Relaxed surfaces of MgV2B6 (P6/mmm)

Miller indices refer to the conventional cell with roughly a = 3.0 Å, c = 9.6 Å. A slab's termination, or an adsorbate's site, needn't be the most stable one. Unless it was free, the lattice is the bulk crystal's, which may come from another functional.

A (0001) slab (24 B, 4 Mg and 8 V atoms), relaxed in r2SCAN:
36
Lattice="2.9885 0 0 0 5.1762 0 0 0 33.9741" pbc="T T F"
Mg 0 0 7.375
B 1.494 0.879 9.101
B 0 1.732 9.116
B 0 3.444 9.116
B 1.494 4.297 9.101
V 0 0 10.633
V 1.494 2.588 10.628
B 1.494 0.864 12.124
B 0 1.725 12.127
B 0 3.452 12.127
B 1.494 4.313 12.124
V 0 0 13.613
V 1.494 2.588 13.609
B 1.494 0.862 15.179
B 0 1.725 15.176
B 0 3.451 15.176
B 1.494 4.314 15.179
Mg 0 0 16.987
Mg 1.494 2.588 16.987
B 1.494 0.863 18.799
B 0 1.726 18.795
B 0 3.451 18.795
B 1.494 4.313 18.799
V 0 0 20.365
V 1.494 2.588 20.361
B 1.494 0.863 21.847
B 1.494 4.313 21.847
B 0 1.724 21.85
B 0 3.452 21.85
V 0 0 23.346
V 1.494 2.588 23.342
B 1.494 0.856 24.858
B 0 1.709 24.873
B 0 3.468 24.873
B 1.494 4.321 24.858
Mg 1.494 2.588 26.6

A (0001) slab (12 B, 2 Mg and 4 V atoms), relaxed in r2SCAN with the first 9 atoms held:
18
Lattice="2.9885 0 0 -1.4942 2.5881 0 0 0 32.1658" pbc="T T F"
B 1.494 0.863 12.134
B 0 1.725 12.134
V 0 0 13.616
B 1.494 0.863 15.179
B 0 1.725 15.179
Mg 0 0 16.987
B 1.494 0.863 18.795
B 0 1.725 18.795
V 0 0 20.359
Mg 0 0 7.248
B 1.494 0.863 9.094
B 0 1.725 9.094
V 0 0 10.646
B 1.494 0.863 21.849
B 0 1.725 21.849
V 0 0 23.33
B 1.494 0.863 24.859
B 0 1.725 24.859
